Relaxed structures: Si0.28125Ge0.71875/Si0.125Ge0.875 on Ge(001)

Each layer is strained to the substrate's lattice, and an alloy is one quasirandom cell.

A superlattice of the two layers (Ge74Si22), relaxed in r2SCAN:
96
Lattice="7.9903 0 0 0 7.9903 0 0 0 33.3937" pbc="T T T"
Si 3.985 3.968 0.643
Si 0.005 0.005 0.72
Ge 3.99 0.028 0.711
Ge 0.01 3.991 0.664
Si 6.019 0.001 2.038
Ge 5.964 3.993 2.029
Si 1.971 0.027 2.062
Ge 2.026 3.964 2.054
Si 1.996 1.97 3.418
Ge 5.993 1.966 3.421
Ge 1.975 6.018 3.422
Ge 6.015 6.023 3.428
Ge 0.031 1.988 4.808
Ge 3.963 1.978 4.808
Si 0.005 5.999 4.807
Ge 3.99 6.008 4.818
Ge 0.005 4.027 6.182
Ge 3.99 3.997 6.208
Ge 0.032 7.956 6.219
Ge 3.963 7.985 6.246
Ge 1.988 4.011 7.617
Ge 6.002 4.007 7.61
Si 1.997 7.974 7.621
Ge 5.992 7.978 7.615
Ge 1.993 1.968 8.979
Ge 5.997 1.995 9.001
Ge 1.999 6.024 9.037
Ge 5.992 5.996 9.059
Ge 0.004 1.961 10.404
Ge 3.99 2.016 10.408
Si 0.008 6.029 10.409
Si 3.987 5.978 10.415
Ge 0.009 4.021 11.739
Si 3.987 4.025 11.758
Si 0.004 7.966 11.785
Ge 3.992 7.961 11.796
Si 1.966 0.011 13.135
Ge 2.014 3.983 13.148
Ge 5.977 4.013 13.126
Si 6.025 7.977 13.115
Si 1.991 1.964 14.478
Ge 6 1.961 14.484
Ge 1.963 6.028 14.528
Ge 6.029 6.034 14.536
Ge 0.034 1.962 15.886
Ge 3.963 1.973 15.86
Si 0.006 6.028 15.937
Ge 3.99 6.016 15.902
Ge 3.963 0.008 17.322
Ge 0.006 4.008 17.261
Ge 3.989 3.986 17.262
Si 0.032 7.978 17.295
Si 1.968 0.003 18.676
Ge 6.024 0.01 18.664
Ge 1.998 3.993 18.682
Ge 5.991 3.985 18.671
Ge 2.015 1.969 20.078
Ge 5.974 1.996 20.099
Ge 1.989 6.021 20.061
Ge 5.998 5.994 20.07
Ge 0.003 1.997 21.487
Si 3.99 1.991 21.468
Ge 0 5.994 21.493
Ge 3.992 6 21.471
Ge 3.996 0.03 22.863
Ge 7.989 0.007 22.902
Ge 0.003 3.989 22.9
Ge 3.991 3.967 22.86
Ge 2.009 0.01 24.295
Ge 5.981 0.011 24.297
Ge 2.004 3.986 24.301
Ge 5.986 3.985 24.303
Ge 2.024 1.995 25.729
Ge 5.968 1.99 25.736
Ge 2 5.996 25.697
Ge 5.992 6.001 25.704
Ge 0.005 1.966 27.131
Si 3.992 1.996 27.11
Ge 0.006 6.025 27.13
Ge 3.992 5.994 27.108
Si 0.027 0.006 28.533
Ge 3.969 0.028 28.495
Ge 0 3.991 28.513
Ge 3.996 3.968 28.49
Si 1.987 0.01 29.876
Ge 6.006 0.008 29.879
Ge 2.001 3.985 29.913
Ge 5.989 3.987 29.918
Ge 2.023 1.958 31.302
Ge 5.967 1.983 31.327
Ge 2 6.033 31.266
Ge 5.99 6.006 31.303
Ge 0.004 1.956 32.704
Si 3.99 2.002 32.705
Ge 0.012 6.036 32.703
Ge 3.983 5.987 32.705
